Relaxed structures: Fm-3m Pd(100) on C2/m Al2O3(100)

9 cells of Pd(100) on 4 of Al2O3(100), with [01-1] along [021]; the film is strained by −0.7% and −4.0% in the plane and +3.6% along its normal. The learned potential PET-MAD placed the film on the substrate, for up to three pairs of terminations. DFT then relaxed up to 6 Å on each side of the interface, with the rest of the substrate held and the rest of the film rigid, and the same atoms of each slab alone.

The interface (Al64O96Pd54), relaxed in r2SCAN+rVV10:
214
Lattice="5.8057 5.6097 0 -5.8057 5.6097 0 0 0 48" pbc="T T F"
O -4.355 4.311 7.349
O -1.452 4.311 7.349
O 1.451 4.311 7.349
O 4.354 4.311 7.349
O -4.354 6.749 7.324
O -1.451 6.749 7.324
O 1.452 6.749 7.324
O 4.355 6.749 7.324
Al -2.903 5.534 7.582
Al 0 5.534 7.582
Al 2.903 5.534 7.582
Al 0 11.144 7.582
Al -1.451 2.719 8.162
Al 1.452 2.719 8.162
Al -1.451 8.329 8.162
Al 1.452 8.329 8.162
O 0.001 2.703 9.178
O -2.902 8.312 9.178
O 0.001 8.312 9.178
O 2.903 8.312 9.178
O -2.902 5.559 9.401
O 0.001 5.559 9.401
O 2.904 5.559 9.401
O 0.001 11.168 9.401
Al -4.354 5.522 10.368
Al -1.451 5.522 10.368
Al 1.452 5.522 10.368
Al 4.355 5.522 10.368
Al 0.001 2.798 11.059
Al -2.902 8.408 11.059
Al 0.001 8.408 11.059
Al 2.904 8.408 11.059
O -1.451 3.965 11.152
O 1.452 3.965 11.152
O -1.451 9.575 11.152
O 1.452 9.575 11.152
O -1.451 1.454 11.257
O 1.452 1.454 11.257
O -1.451 7.064 11.257
O 1.452 7.064 11.257
O 0 2.636 13.005
O -2.903 8.245 13.005
O 0 8.245 13.005
O 2.903 8.245 13.005
O 0 0.106 13.133
O -2.903 5.715 13.133
O 0 5.715 13.133
O 2.903 5.715 13.133
Al -4.354 6.894 13.175
Al -1.451 6.894 13.175
Al 1.451 6.894 13.175
Al 4.354 6.894 13.175
Al -2.903 4.162 13.943
Al 0 4.162 13.943
Al 2.903 4.162 13.943
Al 0 9.772 13.943
O -1.451 4.113 14.925
O 1.451 4.113 14.925
O -1.451 9.723 14.925
O 1.451 9.723 14.925
O -1.451 1.406 15.034
O 1.451 1.406 15.034
O -1.451 7.016 15.034
O 1.451 7.016 15.034
Al 0 1.357 16.016
Al -2.903 6.966 16.016
Al 0 6.966 16.016
Al 2.903 6.966 16.016
Al -4.354 4.235 16.784
Al -1.451 4.235 16.784
Al 1.451 4.235 16.784
Al 4.354 4.235 16.784
O -2.903 5.413 16.826
O 0 5.413 16.826
O 2.903 5.413 16.826
O 0 11.023 16.826
O -2.903 2.883 16.954
O 0 2.883 16.954
O 2.903 2.883 16.954
O 0 8.493 16.954
O -1.451 4.061 18.707
O 1.451 4.061 18.707
O -1.451 9.671 18.707
O 1.451 9.671 18.707
O -1.451 1.531 18.835
O 1.451 1.531 18.835
O -1.451 7.141 18.835
O 1.451 7.141 18.835
Al 0 2.709 18.877
Al -2.903 8.319 18.877
Al 0 8.319 18.877
Al 2.903 8.319 18.877
Al -4.354 5.587 19.645
Al -1.451 5.587 19.645
Al 1.451 5.587 19.645
Al 4.354 5.587 19.645
O -2.903 5.538 20.627
O 0 5.538 20.627
O 2.903 5.538 20.627
O 0 11.148 20.627
O -2.903 2.831 20.736
O 0 2.831 20.736
O 2.903 2.831 20.736
O 0 8.441 20.736
Al -1.451 2.782 21.717
Al 1.451 2.782 21.717
Al -1.451 8.392 21.717
Al 1.451 8.392 21.717
Al 0 0.05 22.485
Al -2.903 5.66 22.485
Al 0 5.66 22.485
Al 2.903 5.66 22.485
O -4.354 6.838 22.527
O -1.451 6.838 22.527
O 1.451 6.838 22.527
O 4.354 6.838 22.527
O -4.354 4.308 22.655
O -1.451 4.308 22.655
O 1.451 4.308 22.655
O 4.354 4.308 22.655
O -2.901 5.492 24.419
O -0.006 5.491 24.418
O 2.897 5.479 24.411
O 0.004 11.09 24.412
O -2.908 2.969 24.528
O 0.003 2.969 24.529
O 2.906 2.954 24.537
O -0.007 8.565 24.536
Al -1.453 4.139 24.587
Al 1.454 4.134 24.588
Al -1.453 9.74 24.589
Al 1.446 9.744 24.588
Al 0.014 1.41 25.318
Al 2.889 7.02 25.315
Al -2.893 7.017 25.356
Al -0.014 7.017 25.352
O -4.351 6.985 26.317
O 1.446 6.984 26.308
O 4.354 6.981 26.258
O -1.452 6.99 26.363
O -4.357 4.239 26.459
O 1.453 4.234 26.459
O 4.354 4.211 26.463
O -1.451 4.26 26.457
Al -2.904 4.215 27.449
Al 0 4.215 27.45
Al 2.902 4.215 27.455
Al 0 9.825 27.455
Al 4.352 7.013 28.086
Al 1.421 1.403 28.171
O -0.031 2.637 28.24
Al -1.448 7.011 28.234
Al 1.481 7.013 28.158
O 2.928 8.246 28.234
O -0.032 0.172 28.277
O -2.931 5.759 28.345
O 0.034 5.761 28.34
O 2.929 5.782 28.272
O -2.929 8.265 28.321
O 0.032 8.264 28.315
Pd 2.509 3.252 30.619
Pd -3.294 5.121 30.617
Pd 0.501 5.122 30.622
Pd 0.505 8.858 30.623
Pd 0.585 1.381 30.73
Pd -1.391 3.209 30.681
Pd 4.416 5.155 30.686
Pd 2.435 6.99 30.716
Pd -1.398 6.994 30.806
Pd -1.394 1.382 32.744
Pd -3.34 3.265 32.672
Pd 0.554 3.268 32.682
Pd -5.25 5.104 32.684
Pd -1.395 5.09 32.73
Pd 2.465 5.106 32.675
Pd -3.332 6.992 32.733
Pd 0.546 6.992 32.732
Pd -1.395 8.892 32.731
Pd 0.55 1.382 34.727
Pd -1.394 3.247 34.738
Pd 2.475 3.259 34.739
Pd -3.33 5.114 34.738
Pd 0.544 5.116 34.737
Pd 4.413 5.126 34.739
Pd -1.394 6.992 34.732
Pd 2.471 6.991 34.726
Pd 0.545 8.867 34.738
Pd -1.393 1.381 36.758
Pd -3.328 3.251 36.758
Pd 0.542 3.251 36.758
Pd -5.264 5.121 36.758
Pd -1.393 5.121 36.758
Pd 2.477 5.121 36.758
Pd -3.328 6.991 36.758
Pd 0.542 6.991 36.758
Pd -1.393 8.861 36.758
Pd 0.537 1.376 38.764
Pd -1.398 3.246 38.764
Pd 2.473 3.246 38.764
Pd -3.333 5.116 38.764
Pd 0.537 5.116 38.764
Pd 4.408 5.116 38.764
Pd -1.398 6.986 38.764
Pd 2.472 6.986 38.764
Pd 0.537 8.856 38.764
Pd -1.399 1.377 40.762
Pd -3.334 3.247 40.762
Pd 0.536 3.247 40.762
Pd -5.269 5.116 40.762
Pd -1.399 5.116 40.762
Pd 2.471 5.116 40.762
Pd -3.334 6.986 40.762
Pd 0.536 6.986 40.762
Pd -1.399 8.856 40.762

The strained slab of Fm-3m Pd(100) alone (Pd54), relaxed in r2SCAN+rVV10:
54
Lattice="5.8057 5.6097 0 -5.8057 5.6097 0 0 0 23.04" pbc="T T F"
Pd 0.548 1.376 6.481
Pd -1.385 3.25 6.481
Pd 2.482 3.247 6.481
Pd -3.32 5.119 6.482
Pd 0.55 5.12 6.482
Pd 4.418 5.117 6.482
Pd -1.385 6.99 6.482
Pd 2.485 6.99 6.481
Pd 0.55 8.859 6.481
Pd -1.387 1.379 8.487
Pd -3.32 3.25 8.488
Pd 0.549 3.248 8.487
Pd -5.257 5.118 8.488
Pd -1.385 5.119 8.488
Pd 2.484 5.118 8.487
Pd -3.322 6.988 8.488
Pd 0.55 6.99 8.488
Pd -1.387 8.858 8.488
Pd 0.549 1.378 10.499
Pd -1.385 3.249 10.5
Pd 2.484 3.248 10.5
Pd -3.32 5.119 10.499
Pd 0.55 5.119 10.499
Pd 4.419 5.118 10.499
Pd -1.385 6.989 10.5
Pd 2.485 6.989 10.5
Pd 0.55 8.859 10.5
Pd -1.386 1.378 12.518
Pd -3.321 3.248 12.518
Pd 0.55 3.248 12.518
Pd -5.256 5.118 12.518
Pd -1.386 5.118 12.518
Pd 2.485 5.118 12.518
Pd -3.321 6.988 12.518
Pd 0.55 6.988 12.518
Pd -1.386 8.858 12.518
Pd 0.545 1.373 14.526
Pd -1.391 3.243 14.526
Pd 2.48 3.243 14.526
Pd -3.326 5.113 14.526
Pd 0.545 5.113 14.526
Pd 4.415 5.113 14.526
Pd -1.391 6.983 14.526
Pd 2.48 6.983 14.526
Pd 0.545 8.853 14.526
Pd -1.391 1.374 16.523
Pd -3.327 3.244 16.523
Pd 0.544 3.244 16.523
Pd -5.262 5.114 16.523
Pd -1.391 5.114 16.523
Pd 2.479 5.114 16.523
Pd -3.327 6.983 16.523
Pd 0.544 6.983 16.523
Pd -1.391 8.853 16.523
